Relaxed point defects in HfTi2Ni2 (C2/m)

Each is one defect in a periodic cell, named by the atoms that it adds and removes. Nearby atoms may have rearranged, and its site needn't be the most stable one. Unless it was free, the lattice is the bulk crystal's, which may come from another functional.

One interstitial N atom (Hf10NNi20Ti20), relaxed in r2SCAN with the lattice free:
51
Lattice="-2.7339 0 8.0802 6.2138 7.6991 0.0471 0.0001 15.3983 -0.0001" pbc="T T T"
Hf 4.562 7.697 0.078
Hf 4.533 13.859 0.076
Hf 4.533 16.933 0.076
Ni 0.007 1.614 1.286
Ni -0.013 4.608 1.321
Ni -0.004 7.697 1.306
Ni -0.013 10.786 1.321
Ni 0.007 13.78 1.286
Ni 2.444 4.659 2.003
Ni 2.425 7.697 1.969
Ni 2.444 10.736 2.003
Ni 2.446 13.929 2.031
Ni 2.446 16.864 2.031
Ti 4.197 9.204 2.83
Ti 4.12 12.305 2.822
Ti 4.12 18.487 2.822
Ti 4.197 21.588 2.83
Ti 4.209 15.396 2.852
Ti 0.809 3.077 3.182
Ti 0.774 6.159 3.179
Ti 0.774 9.235 3.179
Ti 0.809 12.317 3.182
Ti 0.58 15.396 3.163
N 4.847 7.697 4.081
Ti 2.671 10.776 4.933
Ti 2.706 13.859 4.936
Ti 2.706 16.934 4.936
Ti 2.671 20.017 4.933
Ti 2.9 7.697 4.952
Ti -0.717 1.505 5.285
Ti -0.64 4.606 5.293
Ti -0.729 7.697 5.262
Ti -0.64 10.788 5.293
Ti -0.717 13.889 5.285
Ni 1.035 6.229 6.083
Ni 1.035 9.165 6.083
Ni 1.036 12.358 6.112
Ni 1.055 15.396 6.146
Ni 1.036 18.435 6.112
Ni 3.473 9.313 6.829
Ni 3.493 12.307 6.794
Ni 3.484 15.396 6.809
Ni 3.493 18.485 6.794
Ni 3.473 21.479 6.829
Hf -1.053 6.16 8.039
Hf -1.053 9.234 8.039
Hf -1.081 15.396 8.037
Hf -1.032 3.082 8.084
Hf 1.778 10.781 8.111
Hf -1.032 12.312 8.084
Hf 1.778 20.011 8.111
